Relaxed surfaces of WV3O10 (Pm)

Miller indices refer to the conventional cell with roughly a = 11.9 Å, b = 3.7 Å, c = 4.0 Å, beta = 90.3°. A slab's termination, or an adsorbate's site, needn't be the most stable one. Unless it was free, the lattice is the bulk crystal's, which may come from another functional.

A (101) slab (40 O, 12 V and 4 W atoms, net moment 1.6 μB), relaxed in r2SCAN with the first 29 atoms held:
56
Lattice="3.674 0 0 0 12.5787 0 0 0 31.7262" pbc="T T F"
O 1.837 9.205 11.903
O 0 1.198 12.404
V 0 11.842 12.693
O 1.837 5.83 12.983
O 1.837 11.795 13.153
O 0 3.548 13.705
O 0 10.183 13.695
V 1.837 10.107 14.176
O 1.837 8.225 14.406
O 0 0.2 14.952
O 0 6.146 15.041
V 1.837 6.769 15.227
W 0 4.097 15.349
O 1.837 4.559 15.551
O 1.837 10.549 15.694
O 0 2.541 16.195
V 0 0.607 16.484
O 1.837 7.174 16.774
O 1.837 0.56 16.944
O 0 4.891 17.496
O 0 11.527 17.486
V 1.837 11.451 17.967
O 1.837 9.568 18.197
O 0 1.544 18.743
O 0 7.489 18.832
V 1.837 8.112 19.018
W 0 5.44 19.14
O 1.837 5.902 19.342
O 1.837 11.892 19.485
O 0 11.614 8.16
O 1.837 10.202 9.383
V 0 10.67 9.409
O 0 8.713 9.821
O 0 2.12 9.87
V 1.837 8.59 10.434
O 1.837 6.762 10.502
O 0 11.513 11.023
O 0 4.773 11.158
W 0 2.702 11.455
V 1.837 5.34 11.476
O 1.837 3.254 11.64
O 0 3.884 20.016
V 0 1.992 20.256
O 1.837 8.549 20.548
O 1.837 1.987 20.814
O 0 6.202 21.27
O 0 0.474 21.453
V 1.837 0.368 21.969
O 1.837 11.124 22.16
W 0 7.039 22.805
O 0 9.096 22.892
O 1.837 7.588 23.054
V 1.837 9.685 23.106
O 1.837 0.891 23.435
O 0 5.856 24.016
O 1.837 10.147 24.596

A (001) slab (60 O, 18 V and 6 W atoms), relaxed in r2SCAN with the first 36 atoms held:
84
Lattice="3.674 0 0 0 23.715 0 0 0 26.9062" pbc="T T F"
O 1.837 1.295 11.437
O 0 10.759 11.392
O 1.837 13.152 11.437
O 0 22.616 11.392
O 1.837 4.838 11.493
O 0 7.188 11.503
O 1.837 16.695 11.493
O 0 19.046 11.503
V 0 7.084 13.084
W 0 10.753 13.125
V 0 18.941 13.084
W 0 22.611 13.125
O 0 9.009 13.429
O 0 20.866 13.429
O 0 0.936 13.488
O 0 5.192 13.504
O 1.837 6.892 13.505
O 1.837 11.127 13.463
O 0 12.793 13.488
O 0 17.049 13.504
O 1.837 18.75 13.505
O 1.837 22.984 13.463
O 1.837 3.109 13.551
O 1.837 14.966 13.551
V 1.837 1.467 13.863
V 1.837 4.966 13.934
V 1.837 13.324 13.863
V 1.837 16.823 13.934
O 0 10.82 15.413
O 0 22.677 15.413
O 1.837 1.356 15.459
O 1.837 4.899 15.515
O 0 7.249 15.524
O 1.837 13.213 15.459
O 1.837 16.756 15.515
O 0 19.107 15.524
O 0 10.734 7.279
O 0 22.592 7.279
O 0 7.052 7.366
O 0 18.909 7.366
V 0 6.993 8.922
V 0 18.85 8.922
W 0 10.687 8.963
W 0 22.545 8.963
O 0 8.929 9.286
O 1.837 11.139 9.343
O 0 20.787 9.286
O 1.837 22.997 9.343
O 0 0.912 9.374
O 1.837 3.036 9.442
O 0 5.094 9.384
O 1.837 6.761 9.362
O 0 12.769 9.374
O 1.837 14.893 9.442
O 0 16.951 9.384
O 1.837 18.618 9.362
V 1.837 1.373 9.852
V 1.837 4.854 9.913
V 1.837 13.23 9.852
V 1.837 16.711 9.914
V 0 7.192 17.107
W 0 10.851 17.124
V 0 19.049 17.107
W 0 22.709 17.124
O 0 5.336 17.641
O 1.837 7.013 17.646
O 0 9.132 17.595
O 1.837 11.158 17.598
O 0 17.193 17.641
O 1.837 18.871 17.646
O 0 20.989 17.595
O 1.837 23.015 17.598
O 0 0.93 17.666
O 1.837 3.201 17.682
O 0 12.787 17.666
O 1.837 15.058 17.683
V 1.837 1.551 18.033
V 1.837 13.408 18.033
V 1.837 5.068 18.096
V 1.837 16.926 18.096
O 1.837 1.468 19.595
O 1.837 13.325 19.595
O 1.837 5.01 19.654
O 1.837 16.868 19.654
